Relaxed structures from a DFT study of Ni(CO)2 adsorbed on Al/Ni-terminated NiAl(110)

They can include metastable forms and reference structures, such as a clean host or a free molecule. Learned potentials proposed many of the starting structures, and made any amorphous part.

A slab (Al32C2Ni33O2), relaxed in rev-vdW-DF2 with the first 32 atoms held:
69
Lattice="9.9787 0 0 -3.3262 9.408 0 0 0 22.5" pbc="T T F"
Ni 0 0 6
Al 2.495 0 6
Ni 4.989 0 6
Al 7.484 0 6
Al -0.832 2.352 6
Ni 1.663 2.352 6
Al 4.158 2.352 6
Ni 6.652 2.352 6
Ni -1.663 4.704 6
Al 0.832 4.704 6
Ni 3.326 4.704 6
Al 5.821 4.704 6
Al -2.495 7.056 6
Ni 0 7.056 6
Al 2.495 7.056 6
Ni 4.989 7.056 6
Al 0.832 1.176 8.037
Ni 3.326 1.176 8.037
Al 5.821 1.176 8.037
Ni 8.316 1.176 8.037
Ni 0 3.528 8.037
Al 2.495 3.528 8.037
Ni 4.989 3.528 8.037
Al 7.484 3.528 8.037
Al -0.832 5.88 8.037
Ni 1.663 5.88 8.037
Al 4.158 5.88 8.037
Ni 6.653 5.88 8.037
Ni -1.663 8.232 8.037
Al 0.832 8.232 8.037
Ni 3.326 8.232 8.037
Al 5.821 8.232 8.037
Ni 9.967 0.009 10.042
Al 4.175 2.336 10.048
Ni 6.664 2.344 10.042
Al -0.81 2.383 10.016
Ni 1.684 2.353 10.022
Ni -1.669 4.724 10.022
Al 0.83 4.702 10.031
Ni 3.323 4.681 10.013
Ni -0.02 7.045 10.013
Al 7.463 7.067 10.048
Al 2.495 -0.001 10.053
Al 5.82 4.704 10.053
Al 2.49 7.05 10.08
Ni 4.974 7.071 10.065
Ni 1.682 9.399 10.065
Al 4.15 9.397 10.161
Ni 3.355 1.171 11.975
Ni 8.443 1.356 11.981
Ni 4.999 3.496 11.972
Ni 0.029 3.569 11.967
Ni 1.614 5.811 11.967
Ni 6.638 5.905 11.975
Ni -1.696 8.23 11.972
Al 4.165 5.793 12.125
Al 0.747 8.209 12.125
Al 0.877 1.19 12.165
Al 5.861 1.172 12.186
Al 2.506 3.506 12.18
Al 7.482 3.576 12.165
Al -0.856 5.883 12.18
Ni 3.158 7.995 12.247
Al 5.803 8.269 12.186
Ni 7.505 0.03 13.762
C 3.142 7.974 14.204
O 2.697 7.346 15.088
C 8.119 0.894 15.176
O 8.533 1.475 16.078

A slab (Al32C2Ni33O2), relaxed in rev-vdW-DF2 with the first 32 atoms held:
69
Lattice="9.9787 0 0 -3.3262 9.408 0 0 0 22.5" pbc="T T F"
Ni 0 0 6
Al 2.495 0 6
Ni 4.989 0 6
Al 7.484 0 6
Al -0.832 2.352 6
Ni 1.663 2.352 6
Al 4.158 2.352 6
Ni 6.652 2.352 6
Ni -1.663 4.704 6
Al 0.832 4.704 6
Ni 3.326 4.704 6
Al 5.821 4.704 6
Al -2.495 7.056 6
Ni 0 7.056 6
Al 2.495 7.056 6
Ni 4.989 7.056 6
Al 0.832 1.176 8.037
Ni 3.326 1.176 8.037
Al 5.821 1.176 8.037
Ni 8.316 1.176 8.037
Ni 0 3.528 8.037
Al 2.495 3.528 8.037
Ni 4.989 3.528 8.037
Al 7.484 3.528 8.037
Al -0.832 5.88 8.037
Ni 1.663 5.88 8.037
Al 4.158 5.88 8.037
Ni 6.653 5.88 8.037
Ni -1.663 8.232 8.037
Al 0.832 8.232 8.037
Ni 3.326 8.232 8.037
Al 5.821 8.232 8.037
Ni 0.018 0.006 10.017
Al 7.492 0.012 10.049
Ni 1.663 2.333 10.017
Al -0.832 2.352 10.035
Ni 6.652 2.372 10.017
Al 0.823 4.693 10.049
Ni 3.319 4.715 10.048
Ni 8.296 4.698 10.017
Ni 0.011 7.053 10.047
Ni 4.976 7.059 10.048
Ni 1.67 9.398 10.047
Al 4.157 2.353 10.055
Al 5.805 4.715 10.052
Al -2.496 7.056 10.055
Al 2.494 7.056 10.14
Al -0.817 9.398 10.052
Ni 3.335 1.153 11.975
Ni 8.344 1.218 11.966
Ni -0.03 3.488 11.966
Ni 4.978 3.553 11.976
Ni 6.625 5.882 11.976
Ni -1.638 8.231 11.975
Al 5.82 1.228 12.138
Al 2.494 3.478 12.14
Ni 1.563 5.74 12.067
Al -0.881 5.864 12.138
Al 5.868 8.249 12.14
Ni 3.424 8.373 12.067
Al 0.844 1.167 12.174
Al 7.47 3.538 12.174
Al 4.129 5.9 12.2
Al 0.857 8.214 12.197
Ni 2.487 7.061 13.833
C 1.617 5.851 14.793
C 3.337 8.285 14.794
O 1.079 5.108 15.492
O 3.858 9.041 15.493

A slab (Al32C2Ni33O2), relaxed in rev-vdW-DF2 with the first 32 atoms held:
69
Lattice="9.9787 0 0 -3.3262 9.408 0 0 0 22.5" pbc="T T F"
Ni 0 0 6
Al 2.495 0 6
Ni 4.989 0 6
Al 7.484 0 6
Al -0.832 2.352 6
Ni 1.663 2.352 6
Al 4.158 2.352 6
Ni 6.652 2.352 6
Ni -1.663 4.704 6
Al 0.832 4.704 6
Ni 3.326 4.704 6
Al 5.821 4.704 6
Al -2.495 7.056 6
Ni 0 7.056 6
Al 2.495 7.056 6
Ni 4.989 7.056 6
Al 0.832 1.176 8.037
Ni 3.326 1.176 8.037
Al 5.821 1.176 8.037
Ni 8.316 1.176 8.037
Ni 0 3.528 8.037
Al 2.495 3.528 8.037
Ni 4.989 3.528 8.037
Al 7.484 3.528 8.037
Al -0.832 5.88 8.037
Ni 1.663 5.88 8.037
Al 4.158 5.88 8.037
Ni 6.653 5.88 8.037
Ni -1.663 8.232 8.037
Al 0.832 8.232 8.037
Ni 3.326 8.232 8.037
Al 5.821 8.232 8.037
Ni 9.967 0.009 10.042
Al 4.174 2.336 10.048
Ni 6.664 2.344 10.042
Al -0.81 2.383 10.016
Ni 1.684 2.353 10.022
Ni -1.669 4.724 10.022
Al 0.83 4.702 10.031
Ni 3.323 4.681 10.013
Ni -0.02 7.045 10.013
Al 7.463 7.067 10.048
Al 2.494 -0.001 10.053
Al 5.82 4.704 10.053
Al 2.491 7.05 10.081
Ni 4.974 7.071 10.065
Ni 1.682 9.399 10.064
Al 4.149 9.397 10.161
Ni 3.355 1.171 11.975
Ni 8.442 1.356 11.982
Ni 4.999 3.496 11.972
Ni 0.029 3.569 11.967
Ni 1.614 5.811 11.967
Ni 6.638 5.906 11.975
Ni -1.696 8.231 11.972
Al 4.164 5.793 12.125
Al 0.747 8.209 12.125
Al 0.877 1.19 12.165
Al 5.861 1.172 12.186
Al 2.506 3.506 12.181
Al 7.482 3.576 12.165
Al -0.856 5.884 12.18
Ni 3.159 7.995 12.247
Al 5.803 8.269 12.187
Ni 7.504 0.031 13.763
C 3.142 7.975 14.206
O 2.695 7.346 15.088
C 8.107 0.899 15.179
O 8.513 1.482 16.085

A slab (Al32C2Ni33O2), relaxed in rev-vdW-DF2 with the first 32 atoms held:
69
Lattice="9.9787 0 0 -3.3262 9.408 0 0 0 22.5" pbc="T T F"
Ni 0 0 6
Al 2.495 0 6
Ni 4.989 0 6
Al 7.484 0 6
Al -0.832 2.352 6
Ni 1.663 2.352 6
Al 4.158 2.352 6
Ni 6.652 2.352 6
Ni -1.663 4.704 6
Al 0.832 4.704 6
Ni 3.326 4.704 6
Al 5.821 4.704 6
Al -2.495 7.056 6
Ni 0 7.056 6
Al 2.495 7.056 6
Ni 4.989 7.056 6
Al 0.832 1.176 8.037
Ni 3.326 1.176 8.037
Al 5.821 1.176 8.037
Ni 8.316 1.176 8.037
Ni 0 3.528 8.037
Al 2.495 3.528 8.037
Ni 4.989 3.528 8.037
Al 7.484 3.528 8.037
Al -0.832 5.88 8.037
Ni 1.663 5.88 8.037
Al 4.158 5.88 8.037
Ni 6.653 5.88 8.037
Ni -1.663 8.232 8.037
Al 0.832 8.232 8.037
Ni 3.326 8.232 8.037
Al 5.821 8.232 8.037
Ni 0.002 0.007 10.045
Ni 1.657 2.347 10.047
Ni 6.659 2.357 10.047
Al 0.845 4.723 10.029
Ni 3.339 4.706 10.029
Ni 8.313 4.697 10.045
Ni 4.992 7.045 10.031
Ni -0.003 7.067 10.031
Ni 1.651 9.406 10.029
Al 4.144 9.389 10.029
Al 2.488 0.004 10.053
Al -0.832 2.352 10.066
Al 4.158 2.352 10.06
Al 5.828 4.7 10.053
Al -2.495 7.056 10.061
Al 2.495 7.056 10.055
Ni 8.264 1.106 11.934
Ni 0.051 3.598 11.934
Ni 3.303 1.169 11.977
Ni 5.012 3.535 11.977
Ni 1.67 5.889 11.975
Ni 6.654 5.858 11.979
Ni 3.319 8.223 11.975
Ni -1.665 8.254 11.979
Al 5.804 1.172 12.158
Al 2.511 3.532 12.158
Al -0.833 5.893 12.161
Al 4.16 5.879 12.171
Al 0.829 8.233 12.171
Al 5.823 8.219 12.161
Al 0.79 1.204 12.255
Al 7.526 3.501 12.255
Ni -0.832 2.352 13.947
C 0.385 1.598 14.991
C 7.927 3.102 14.99
O 1.105 1.165 15.782
O 7.205 3.533 15.781

A slab (Al32C2Ni33O2), relaxed in rev-vdW-DF2 with the first 32 atoms held:
69
Lattice="9.9787 0 0 -3.3262 9.408 0 0 0 22.5" pbc="T T F"
Ni 0 0 6
Al 2.495 0 6
Ni 4.989 0 6
Al 7.484 0 6
Al -0.832 2.352 6
Ni 1.663 2.352 6
Al 4.158 2.352 6
Ni 6.652 2.352 6
Ni -1.663 4.704 6
Al 0.832 4.704 6
Ni 3.326 4.704 6
Al 5.821 4.704 6
Al -2.495 7.056 6
Ni 0 7.056 6
Al 2.495 7.056 6
Ni 4.989 7.056 6
Al 0.832 1.176 8.037
Ni 3.326 1.176 8.037
Al 5.821 1.176 8.037
Ni 8.316 1.176 8.037
Ni 0 3.528 8.037
Al 2.495 3.528 8.037
Ni 4.989 3.528 8.037
Al 7.484 3.528 8.037
Al -0.832 5.88 8.037
Ni 1.663 5.88 8.037
Al 4.158 5.88 8.037
Ni 6.653 5.88 8.037
Ni -1.663 8.232 8.037
Al 0.832 8.232 8.037
Ni 3.326 8.232 8.037
Al 5.821 8.232 8.037
Ni 0.02 0.001 10.022
Al 7.505 0.031 10.016
Ni 1.659 2.329 10.013
Ni 6.647 2.373 10.021
Al 9.146 2.35 10.031
Al 5.8 4.715 10.049
Ni 8.295 4.694 10.014
Ni 4.978 7.065 10.041
Al -0.816 9.392 10.048
Ni 1.675 9.4 10.043
Al 4.157 2.352 10.053
Al 0.827 4.698 10.081
Ni 3.311 4.72 10.066
Ni 0.019 7.046 10.064
Al 7.483 7.055 10.053
Al 2.486 7.045 10.16
Ni 3.335 1.145 11.971
Ni 8.343 1.217 11.967
Ni -0.049 3.459 11.967
Ni 4.975 3.556 11.975
Ni 6.618 5.879 11.973
Ni -1.637 8.226 11.975
Ni 3.451 8.412 11.98
Al 2.502 3.44 12.125
Al -0.915 5.857 12.125
Al 0.842 1.154 12.181
Al 5.818 1.225 12.164
Al 7.459 3.532 12.181
Ni 1.5 5.641 12.248
Al 4.137 5.921 12.188
Al 0.867 8.23 12.185
Al 5.864 8.246 12.166
Ni 2.496 7.103 13.763
C 1.48 5.622 14.203
O 1.045 4.989 15.088
C 3.027 8.017 15.179
O 3.374 8.639 16.084
